Relaxed structures: Au(111) on Al2SiO5(101) (andalusite structure)

The metal film is strained to fit the substrate, and the learned potential PET-MAD placed it. DFT then relaxed the substrate's upper half and the film's two nearest planes, with the rest of the film rigid.

The strained film alone (44 Au atoms), relaxed in r2SCAN+rVV10:
44
Lattice="0 7.8791 0 -9.5476 0 0 0 0 29.9569" pbc="T T F"
Au -7.49 0.473 16.509
Au -0.545 1.189 16.517
Au -3.149 1.906 16.48
Au -5.753 2.621 16.517
Au -8.357 3.339 16.525
Au -1.416 4.05 16.509
Au -4.02 4.769 16.52
Au -6.623 5.49 16.516
Au -9.228 6.204 16.516
Au -2.283 6.918 16.518
Au -4.884 7.642 16.517
Au -2.07 0.647 19.012
Au -4.674 1.365 19.018
Au -7.278 2.081 19.014
Au -0.335 2.798 19.01
Au -2.938 3.516 19.009
Au -5.542 4.232 19.006
Au -8.145 4.948 19.007
Au -1.201 5.663 19.007
Au -3.805 6.379 19.009
Au -6.409 7.094 19.01
Au -9.013 7.811 19.011
Au -3.556 0.129 21.444
Au -6.16 0.845 21.444
Au -8.764 1.562 21.444
Au -1.821 2.278 21.444
Au -4.424 2.994 21.444
Au -7.028 3.71 21.444
Au -0.084 4.427 21.444
Au -2.688 5.143 21.444
Au -5.292 5.859 21.444
Au -7.896 6.575 21.444
Au -0.953 7.292 21.444
Au -7.607 0.368 23.811
Au -0.663 1.084 23.811
Au -3.267 1.8 23.811
Au -5.871 2.517 23.811
Au -8.475 3.233 23.811
Au -1.531 3.949 23.811
Au -4.135 4.665 23.811
Au -6.739 5.382 23.811
Au -9.343 6.098 23.811
Au -2.399 6.814 23.811
Au -5.003 7.53 23.811

The substrate's slab alone (16 Al, 40 O and 8 Si atoms), relaxed in r2SCAN+rVV10:
64
Lattice="0 7.8791 0 -9.5476 0 0 0 0 29.9569" pbc="T T F"
O -7.305 1.103 5.501
O -2.531 2.836 5.5
O -4.543 0.967 5.743
O -9.317 2.972 5.743
Al -6.015 0.348 6.413
Si -3.377 1.837 6.405
Si -8.151 2.102 6.405
Al -1.241 3.59 6.412
O -2.306 0.673 6.986
O -7.08 3.266 6.986
O -2.129 5.022 7.153
O -6.903 6.795 7.153
Al -7.286 5.05 7.292
Al -2.513 6.768 7.293
O -8.707 1.139 7.701
O -3.933 2.8 7.701
O -8.966 5.073 7.666
O -4.192 6.745 7.666
O -6.07 1.129 8.038
O -1.296 2.809 8.037
Al -0.879 1.085 8.238
Al -5.653 2.854 8.237
O -5.854 4.717 8.269
O -1.081 7.101 8.269
Al -7.319 0.048 8.715
Al -2.545 3.891 8.714
Si -4.902 5.906 8.825
Si -0.128 5.912 8.825
O -3.765 5.032 9.601
O -8.539 6.787 9.601
O -1.005 4.984 9.797
O -5.779 6.835 9.797
O -0.839 1.034 10.058
O -5.613 2.905 10.058
O -7.657 1.057 10.276
O -2.884 2.881 10.275
Si -6.511 1.969 11.016
Si -1.737 1.969 11.016
Al -4.069 4.01 11.166
Al -8.842 7.807 11.167
O -5.556 0.79 11.596
O -0.783 3.148 11.596
Al -0.968 5.017 11.636
Al -5.742 6.8 11.636
O -5.322 5.077 11.841
O -0.548 6.739 11.84
O -2.454 1.123 12.16
O -7.228 2.814 12.16
O -2.687 5.092 12.177
O -7.461 6.725 12.177
Al -4.121 1.123 12.566
Al -8.896 2.815 12.566
O -9.267 1.071 12.727
O -4.493 2.867 12.727
O -9.099 4.597 12.885
O -4.326 7.22 12.885
Al -5.369 4.298 13.468
Si -8.02 5.753 13.466
Si -3.245 6.063 13.467
Al -0.595 7.519 13.468
O -6.858 4.879 14.126
O -2.083 6.937 14.127
O -4.089 5.066 14.377
O -8.862 6.75 14.376

The strained film alone (44 Au atoms), relaxed in r2SCAN+rVV10:
44
Lattice="0 7.8791 0 -9.5476 0 0 0 0 29.9569" pbc="T T F"
Au -7.431 0.285 16.408
Au -0.488 1.001 16.408
Au -3.091 1.717 16.407
Au -5.695 2.434 16.407
Au -8.299 3.15 16.407
Au -1.356 3.866 16.407
Au -3.959 4.582 16.407
Au -6.563 5.298 16.408
Au -9.167 6.015 16.407
Au -2.223 6.731 16.407
Au -4.827 7.447 16.407
Au -1.993 0.485 18.915
Au -4.597 1.201 18.915
Au -7.201 1.917 18.915
Au -0.257 2.633 18.915
Au -2.861 3.35 18.915
Au -5.465 4.066 18.915
Au -8.069 4.782 18.915
Au -1.125 5.498 18.915
Au -3.729 6.215 18.915
Au -6.333 6.931 18.915
Au -8.937 7.647 18.915
Au -3.444 0.005 21.352
Au -6.048 0.721 21.352
Au -8.652 1.437 21.352
Au -1.708 2.154 21.352
Au -4.312 2.87 21.352
Au -6.916 3.586 21.352
Au -9.52 4.302 21.352
Au -2.576 5.019 21.352
Au -5.18 5.735 21.352
Au -7.784 6.451 21.352
Au -0.84 7.168 21.352
Au -7.494 0.244 23.72
Au -0.551 0.96 23.72
Au -3.154 1.676 23.72
Au -5.758 2.392 23.72
Au -8.362 3.109 23.72
Au -1.419 3.825 23.72
Au -4.022 4.541 23.72
Au -6.626 5.258 23.72
Au -9.23 5.974 23.72
Au -2.286 6.69 23.72
Au -4.89 7.406 23.72
